Relaxed point defects in GaSc2C (P63/mmc)

Each is one defect in a periodic cell, named by the atoms that it adds and removes. Nearby atoms may have rearranged, and its site needn't be the most stable one. Unless it was free, the lattice is the bulk crystal's, which may come from another functional.

O in place of one C atom (C17Ga18OSc36), relaxed in r2SCAN:
72
Lattice="-9.8933 0 0 4.9466 -8.5678 0 0 0 14.6413" pbc="T T T"
O -4.943 -8.566 0.002
C -6.571 -5.746 0.001
C -3.318 -5.745 0.045
C -8.262 -2.818 0.001
C -6.634 -0.001 0.045
C -4.949 -2.857 0.076
Sc 0.018 -7.591 1.215
Sc 3.272 -7.609 1.226
Sc -1.618 -4.757 1.215
Sc 1.632 -4.77 1.206
Sc -0.007 -1.93 1.226
Sc -3.262 -7.595 1.295
Sc -4.949 -4.769 1.322
Sc -6.605 -1.901 1.322
Sc -3.279 -1.893 1.26
Ga -5.044 -6.859 3.634
Ga 1.656 -6.65 3.641
Ga 0.015 -3.808 3.641
Ga -8.462 -0.939 3.634
Ga -1.59 -0.918 3.619
Ga -1.511 -6.584 3.656
Ga -6.824 -3.939 3.662
Ga -3.016 -3.726 3.662
Ga -4.735 -0.75 3.662
Sc -4.947 -4.768 6.024
Sc -6.603 -1.901 6.024
Sc -3.297 -7.616 6.053
Sc 0.015 -7.598 6.109
Sc 3.292 -7.616 6.1
Sc -1.626 -4.756 6.109
Sc 1.638 -4.766 6.118
Sc -3.278 -1.893 6.079
Sc -0.003 -1.909 6.1
C -4.943 -8.566 7.322
C -6.59 -5.714 7.322
C -3.301 -5.713 7.285
C -8.243 -2.85 7.322
C -4.948 -2.857 7.255
C -6.598 -0.003 7.285
C 1.659 -8.561 7.359
C 0.008 -5.707 7.389
C -1.638 -2.851 7.359
Sc -4.936 -6.655 8.544
Sc -6.577 -3.797 8.527
Sc -3.313 -3.808 8.535
Sc -4.954 -0.965 8.535
Sc -8.232 -0.947 8.544
Sc -1.661 -6.671 8.565
Sc 1.663 -6.663 8.62
Sc 0.008 -3.796 8.62
Sc -1.642 -0.948 8.59
Ga -0.203 -7.813 10.982
Ga -3.349 -7.645 11.024
Ga 3.522 -7.624 11.01
Ga -4.955 -4.757 11.002
Ga -1.922 -4.838 10.982
Ga 1.884 -4.626 10.982
Ga -3.428 -1.979 10.988
Ga -6.597 -1.913 11.002
Ga 0.104 -1.704 11.01
Sc 1.665 -6.663 13.322
Sc 0.009 -3.795 13.322
Sc -1.678 -0.969 13.349
Sc -1.661 -6.671 13.383
Sc -4.933 -6.634 13.418
Sc -6.572 -3.794 13.438
Sc -3.322 -3.808 13.429
Sc -8.212 -0.955 13.417
Sc -4.958 -0.973 13.429
C 1.694 -8.563 14.599
C 0.009 -5.707 14.568
C -1.622 -2.819 14.599
